Relaxed structures: Pt3Sn(111) on Ga2O3(100) (β-gallia structure)

The metal film is strained to fit the substrate, and the learned potential PET-MAD placed it. DFT then relaxed the substrate's upper half and the film's two nearest planes, with the rest of the film rigid.

The strained film alone (60 Pt and 20 Sn atoms), relaxed in r2SCAN+rVV10:
80
Lattice="0 5.7942 0 -24.2581 0 0 0 0 30.6397" pbc="T T F"
Sn -8.651 1.59 17.855
Sn -13.339 4.562 17.902
Pt -10.909 0.162 18.047
Sn -3.548 1.056 18.043
Sn -18.08 1.599 17.983
Sn -22.924 4.222 18.028
Pt -8.469 4.493 18.046
Pt -13.272 1.617 18.087
Pt -15.615 3.066 18.126
Pt -10.93 3.173 18.085
Pt -15.709 0.232 18.164
Pt -20.532 2.983 18.246
Pt -18.05 4.396 18.205
Pt -20.364 0.059 18.252
Pt -22.898 1.218 18.273
Pt -0.993 2.631 18.253
Pt -3.549 3.79 18.297
Pt -5.873 5.265 18.334
Pt -1.171 5.55 18.253
Pt -6.175 2.425 18.39
Pt -7.628 0.576 20.323
Pt -10.087 1.786 20.333
Sn -10.036 4.818 20.339
Pt -12.464 0.368 20.423
Sn -14.79 1.744 20.387
Pt -12.394 3.283 20.433
Pt -7.764 3.409 20.446
Pt -14.791 4.61 20.414
Pt -17.185 0.184 20.499
Pt -4.934 0.754 20.466
Sn -0.173 1.031 20.473
Pt -19.558 1.53 20.491
Pt -2.569 2.261 20.535
Pt -22.03 2.677 20.529
Pt -17.151 3.075 20.498
Sn -5.062 3.617 20.512
Pt -0.14 3.993 20.491
Sn -19.565 4.37 20.46
Pt -21.97 5.569 20.524
Pt -2.601 5.13 20.556
Pt -18.735 0.089 22.796
Sn -6.606 0.089 22.796
Pt -13.884 0.669 22.796
Pt -1.755 0.669 22.796
Sn -21.161 1.248 22.796
Pt -9.032 1.248 22.796
Pt -16.31 1.827 22.796
Pt -4.181 1.827 22.796
Pt -23.587 2.407 22.796
Sn -11.458 2.407 22.796
Pt -18.735 2.986 22.796
Pt -6.606 2.986 22.796
Pt -13.884 3.566 22.796
Sn -1.755 3.566 22.796
Pt -21.161 4.145 22.796
Pt -9.032 4.145 22.796
Sn -16.31 4.725 22.796
Pt -4.181 4.725 22.796
Pt -23.587 5.304 22.796
Pt -11.458 5.304 22.796
Pt -15.501 0.476 25.111
Sn -3.372 0.476 25.111
Pt -22.779 1.055 25.111
Pt -10.649 1.055 25.111
Sn -17.927 1.634 25.111
Pt -5.798 1.634 25.111
Pt -13.075 2.214 25.111
Pt -0.946 2.214 25.111
Pt -20.353 2.793 25.111
Sn -8.224 2.793 25.111
Pt -15.501 3.373 25.111
Pt -3.372 3.373 25.111
Sn -22.779 3.952 25.111
Pt -10.649 3.952 25.111
Pt -17.927 4.532 25.111
Pt -5.798 4.531 25.111
Sn -13.075 5.111 25.111
Pt -0.946 5.111 25.111
Pt -20.353 5.69 25.111
Pt -8.224 5.69 25.111

The substrate's slab alone (64 Ga and 96 O atoms), relaxed in r2SCAN+rVV10:
160
Lattice="0 5.7942 0 -24.2581 0 0 0 0 30.6397" pbc="T T F"
O -21.224 3.113 5.521
O -18.192 3.113 5.521
O -15.16 3.113 5.521
O -12.127 3.113 5.521
O -9.095 3.113 5.521
O -6.063 3.113 5.521
O -3.031 3.113 5.521
O 0.002 3.113 5.521
O -21.227 5.622 5.5
O -18.195 5.622 5.5
O -15.162 5.622 5.5
O -12.13 5.622 5.5
O -9.098 5.622 5.5
O -6.066 5.622 5.5
O -3.034 5.622 5.5
O -0.001 5.622 5.5
Ga -22.743 4.371 5.765
Ga -19.71 4.371 5.765
Ga -16.678 4.371 5.765
Ga -13.646 4.371 5.765
Ga -10.614 4.371 5.765
Ga -7.582 4.371 5.765
Ga -4.549 4.371 5.765
Ga -1.517 4.371 5.765
Ga -21.225 1.465 6.404
Ga -18.192 1.465 6.404
Ga -15.16 1.465 6.404
Ga -12.128 1.465 6.404
Ga -9.096 1.465 6.404
Ga -6.063 1.465 6.404
Ga -3.031 1.465 6.404
Ga 0.001 1.465 6.404
O -22.741 1.456 7.475
O -19.709 1.456 7.475
O -16.677 1.456 7.475
O -13.644 1.456 7.475
O -10.612 1.456 7.475
O -7.58 1.456 7.475
O -4.548 1.456 7.475
O -1.515 1.456 7.475
O -22.741 4.403 7.658
O -19.709 4.403 7.658
O -16.677 4.403 7.658
O -13.644 4.403 7.658
O -10.612 4.403 7.658
O -7.58 4.403 7.658
O -4.548 4.403 7.658
O -1.515 4.403 7.658
Ga -21.225 4.366 8.669
Ga -18.193 4.366 8.669
Ga -15.161 4.366 8.669
Ga -12.128 4.366 8.669
Ga -9.096 4.366 8.669
Ga -6.064 4.366 8.669
Ga -3.031 4.366 8.669
Ga 0.001 4.366 8.669
Ga -22.742 1.556 9.451
Ga -19.71 1.556 9.451
Ga -16.677 1.556 9.451
Ga -13.645 1.556 9.451
Ga -10.613 1.556 9.451
Ga -7.581 1.556 9.451
Ga -4.548 1.556 9.451
Ga -1.516 1.556 9.451
O -21.226 2.764 9.529
O -18.194 2.764 9.529
O -15.161 2.764 9.529
O -12.129 2.764 9.529
O -9.097 2.764 9.529
O -6.065 2.764 9.529
O -3.032 2.764 9.529
O 0 2.764 9.529
O -21.226 0.158 9.618
O -18.194 0.158 9.618
O -15.161 0.158 9.618
O -12.129 0.158 9.618
O -9.097 0.158 9.618
O -6.065 0.158 9.618
O -3.032 0.158 9.618
O 0 0.158 9.618
O -22.743 1.33 11.445
O -19.711 1.33 11.445
O -16.679 1.33 11.445
O -13.646 1.33 11.445
O -10.614 1.33 11.445
O -7.582 1.33 11.445
O -4.55 1.33 11.445
O -1.518 1.33 11.445
O -22.744 4.547 11.51
O -19.712 4.547 11.51
O -16.679 4.547 11.51
O -13.647 4.547 11.51
O -10.615 4.547 11.51
O -7.582 4.547 11.51
O -4.55 4.547 11.51
O -1.518 4.547 11.51
Ga -21.228 5.748 11.637
Ga -18.195 5.748 11.637
Ga -15.163 5.748 11.637
Ga -12.131 5.748 11.637
Ga -9.099 5.748 11.637
Ga -6.066 5.748 11.637
Ga -3.034 5.748 11.637
Ga -0.002 5.748 11.637
Ga -22.743 2.938 12.362
Ga -19.711 2.938 12.362
Ga -16.679 2.938 12.362
Ga -13.646 2.938 12.362
Ga -10.614 2.938 12.362
Ga -7.582 2.938 12.362
Ga -4.55 2.938 12.362
Ga -1.517 2.938 12.362
O -21.227 2.902 13.379
O -18.195 2.902 13.379
O -15.163 2.902 13.379
O -12.13 2.902 13.379
O -9.098 2.902 13.379
O -6.066 2.902 13.379
O -3.034 2.902 13.379
O -0.001 2.902 13.379
O -21.229 0.045 13.585
O -18.197 0.045 13.585
O -15.164 0.045 13.585
O -12.132 0.045 13.585
O -9.1 0.045 13.585
O -6.067 0.045 13.585
O -3.035 0.044 13.585
O -0.003 0.045 13.585
Ga -22.745 0.032 14.648
Ga -19.713 0.032 14.648
Ga -16.681 0.032 14.648
Ga -13.648 0.032 14.648
Ga -10.616 0.032 14.648
Ga -7.584 0.032 14.648
Ga -4.552 0.032 14.648
Ga -1.519 0.032 14.648
Ga -21.228 2.922 15.269
Ga -18.196 2.922 15.269
Ga -15.164 2.922 15.269
Ga -12.131 2.922 15.269
Ga -9.099 2.922 15.269
Ga -6.067 2.922 15.269
Ga -3.035 2.922 15.269
Ga -0.003 2.922 15.269
O -22.744 1.671 15.533
O -19.712 1.671 15.533
O -16.68 1.671 15.533
O -13.648 1.671 15.533
O -10.615 1.671 15.533
O -7.583 1.671 15.533
O -4.551 1.671 15.533
O -1.519 1.671 15.533
O -22.745 4.178 15.514
O -19.712 4.178 15.514
O -16.68 4.178 15.514
O -13.648 4.178 15.514
O -10.616 4.178 15.514
O -7.583 4.178 15.514
O -4.551 4.178 15.514
O -1.519 4.178 15.514

The strained film alone (60 Pt and 20 Sn atoms), relaxed in r2SCAN+rVV10:
80
Lattice="0 5.7942 0 -24.2581 0 0 0 0 30.6397" pbc="T T F"
Sn -3.765 0.134 17.655
Sn -18.32 1.293 17.655
Sn -8.616 2.451 17.655
Sn -23.171 3.61 17.655
Sn -13.468 4.769 17.655
Pt -22.949 0.524 17.927
Pt -13.246 1.683 17.927
Pt -3.543 2.842 17.927
Pt -18.097 4 17.927
Pt -8.394 5.159 17.927
Pt -15.916 0.219 17.977
Pt -10.713 0.743 17.954
Pt -6.213 1.378 17.977
Pt -1.01 1.902 17.954
Pt -20.768 2.537 17.977
Pt -15.565 3.061 17.954
Pt -11.065 3.695 17.977
Pt -5.862 4.219 17.954
Pt -1.361 4.854 17.977
Pt -20.416 5.378 17.954
Sn -0.261 0.347 20.146
Sn -14.816 1.506 20.146
Sn -5.113 2.665 20.146
Sn -19.668 3.823 20.146
Sn -9.965 4.982 20.146
Pt -12.392 0.249 20.173
Pt -7.68 0.851 20.23
Pt -19.715 1.046 20.163
Pt -2.688 1.408 20.173
Pt -22.235 2.01 20.23
Pt -10.012 2.205 20.163
Pt -17.243 2.567 20.173
Pt -12.531 3.169 20.23
Pt -0.309 3.364 20.163
Pt -7.54 3.726 20.173
Pt -2.828 4.328 20.23
Pt -14.863 4.523 20.163
Pt -22.095 4.885 20.173
Pt -17.383 5.486 20.23
Pt -5.16 5.682 20.163
Pt -14.147 0.044 22.471
Pt -2.018 0.044 22.471
Sn -21.425 0.624 22.471
Pt -9.296 0.624 22.471
Pt -16.573 1.203 22.471
Pt -4.444 1.203 22.471
Pt -23.85 1.783 22.471
Sn -11.721 1.783 22.471
Pt -18.999 2.362 22.471
Pt -6.87 2.362 22.471
Pt -14.147 2.941 22.471
Sn -2.018 2.941 22.471
Pt -21.425 3.521 22.471
Pt -9.296 3.521 22.471
Sn -16.573 4.1 22.471
Pt -4.444 4.1 22.471
Pt -23.85 4.68 22.471
Pt -11.721 4.68 22.471
Pt -18.999 5.259 22.471
Sn -6.87 5.259 22.471
Pt -23.042 0.43 24.785
Pt -10.913 0.43 24.785
Sn -18.19 1.01 24.785
Pt -6.061 1.01 24.785
Pt -13.339 1.589 24.785
Pt -1.21 1.589 24.785
Pt -20.616 2.169 24.785
Sn -8.487 2.169 24.785
Pt -15.764 2.748 24.785
Pt -3.635 2.748 24.785
Sn -23.042 3.328 24.785
Pt -10.913 3.328 24.785
Pt -18.19 3.907 24.785
Pt -6.061 3.907 24.785
Sn -13.339 4.487 24.785
Pt -1.21 4.486 24.785
Pt -20.616 5.066 24.785
Pt -8.487 5.066 24.785
Pt -15.764 5.645 24.785
Sn -3.635 5.645 24.785
